Relaxed structures: P4132 Ta3Al2C(110) on P63/mmc Pm(0001)

2 cells of Ta3Al2C(110) on 12 of Pm(0001), with [001] along [11-20]; the film is strained by +3.9% and −4.5% in the plane and −0.2% along its normal. The learned potential PET-MAD placed the film on the substrate, for up to three pairs of terminations. DFT then relaxed up to 6 Å on each side of the interface, with the rest of the substrate held and the rest of the film rigid, and the same atoms of each slab alone.

The strained slab of P4132 Ta3Al2C(110) alone (48 Al, 24 C and 72 Ta atoms), relaxed in r2SCAN+rVV10:
144
Lattice="-7.321 0 0 0 -19.0204 0 0 0 28" pbc="T T F"
Al -6.607 -17.124 6.912
Al -7.232 -14.567 6.913
Al -6.607 -7.613 6.913
Al -7.232 -5.057 6.913
Ta -0.808 -11.769 7.193
Ta -5.712 -10.412 7.193
Ta -0.809 -2.259 7.193
Ta -5.712 -0.902 7.193
Ta -2.052 -16.699 7.954
Ta -4.469 -14.994 7.955
Al -3.724 -12.288 7.952
Al -2.798 -9.895 7.954
Ta -2.052 -7.189 7.954
Ta -4.469 -5.484 7.955
Al -3.724 -2.778 7.952
Al -2.798 -0.385 7.954
Al -4.667 -17.678 8.594
Al -1.853 -14.015 8.593
Al -4.667 -8.167 8.594
Al -1.853 -4.504 8.593
C -6.921 -11.09 8.751
C -6.921 -1.58 8.751
Ta -0.206 -18.561 9.109
Ta -6.315 -13.13 9.11
Ta -0.206 -9.051 9.109
Ta -6.315 -3.619 9.11
Ta -6.92 -15.846 9.472
Ta -6.92 -6.335 9.472
C -1.443 -16.944 9.947
C -5.078 -14.748 9.948
Ta -1.423 -11.535 9.932
Ta -5.097 -10.646 9.933
C -1.443 -7.433 9.947
C -5.078 -5.237 9.948
Ta -1.423 -2.025 9.932
Ta -5.097 -1.136 9.933
Ta -3.26 -15.846 10.434
Ta -3.26 -6.336 10.434
Ta -2.678 -18.587 10.776
Ta -3.843 -13.104 10.776
Ta -2.678 -9.077 10.776
Ta -3.843 -3.594 10.776
Al -5.495 -17.709 11.171
Al -1.025 -13.983 11.171
C -3.261 -11.091 11.154
Al -5.495 -8.199 11.171
Al -1.025 -4.473 11.171
C -3.261 -1.58 11.154
Al -6.491 -12.3 11.886
Al -0.03 -9.881 11.885
Al -6.491 -2.79 11.886
Al -0.03 -0.371 11.885
Ta -0.838 -16.636 12.028
Ta -5.683 -15.056 12.03
Ta -0.838 -7.126 12.028
Ta -5.683 -5.546 12.03
Ta -2.015 -11.877 12.819
Ta -4.505 -10.302 12.823
Ta -2.015 -2.367 12.819
Ta -4.505 -0.792 12.823
Al -3.683 -17.058 12.97
Al -2.835 -14.635 12.971
Al -3.683 -7.547 12.97
Al -2.835 -5.124 12.971
Al -1.835 -18.74 13.66
C -6.922 -15.845 13.696
Al -4.687 -12.951 13.662
Al -1.835 -9.23 13.66
C -6.922 -6.335 13.696
Al -4.687 -3.441 13.662
Ta -6.342 -17.868 14.087
Ta -0.178 -13.822 14.091
Ta -6.342 -8.358 14.087
Ta -0.178 -4.311 14.091
Ta -6.921 -11.09 14.441
Ta -6.921 -1.579 14.441
Ta -1.428 -16.278 14.914
Ta -5.091 -15.415 14.916
C -1.431 -12.227 14.915
C -5.09 -9.954 14.915
Ta -1.428 -6.767 14.914
Ta -5.091 -5.905 14.916
C -1.431 -2.716 14.915
C -5.09 -0.444 14.915
Ta -3.26 -11.093 15.389
Ta -3.26 -1.583 15.389
Ta -3.839 -17.871 15.741
Ta -2.679 -13.827 15.744
Ta -3.839 -8.361 15.741
Ta -2.679 -4.317 15.744
C -3.258 -15.849 16.135
C -3.258 -6.339 16.135
Al -1.006 -18.737 16.154
Al -5.516 -12.96 16.155
Al -1.006 -9.226 16.154
Al -5.516 -3.45 16.155
Al -6.5 -17.053 16.868
Al -0.022 -14.644 16.87
Al -6.5 -7.543 16.868
Al -0.022 -5.134 16.87
Ta -0.831 -11.861 16.997
Ta -5.687 -10.326 16.998
Ta -0.831 -2.351 16.997
Ta -5.687 -0.816 16.998
Ta -2.012 -16.64 17.768
Ta -4.508 -15.055 17.768
Ta -2.012 -7.13 17.768
Ta -4.508 -5.545 17.768
Al -3.703 -12.307 17.89
Al -2.819 -9.879 17.889
Al -3.703 -2.797 17.89
Al -2.819 -0.369 17.889
Al -4.679 -17.716 18.597
Al -1.843 -13.979 18.598
Al -4.679 -8.206 18.597
Al -1.843 -4.469 18.598
C -6.922 -11.09 18.756
C -6.922 -1.58 18.756
Ta -0.176 -18.572 19.061
Ta -6.344 -13.118 19.055
Ta -0.176 -9.061 19.061
Ta -6.344 -3.607 19.055
Ta -6.92 -15.846 19.423
Ta -6.92 -6.336 19.423
Ta -1.482 -11.511 19.85
Ta -1.482 -2.001 19.85
Ta -5.043 -10.677 19.852
Ta -5.043 -1.167 19.852
C -1.413 -17.028 19.96
C -5.115 -14.66 19.962
C -1.413 -7.518 19.96
C -5.115 -5.15 19.962
Ta -3.264 -15.847 20.227
Ta -3.264 -6.337 20.227
Ta -2.744 -18.578 20.51
Ta -3.777 -13.118 20.512
Ta -2.744 -9.068 20.51
Ta -3.777 -3.608 20.512
Al -1.054 -13.965 21.049
C -3.26 -11.089 20.959
Al -1.054 -4.455 21.049
C -3.26 -1.579 20.959
Al -5.467 -17.73 21.05
Al -5.467 -8.22 21.05
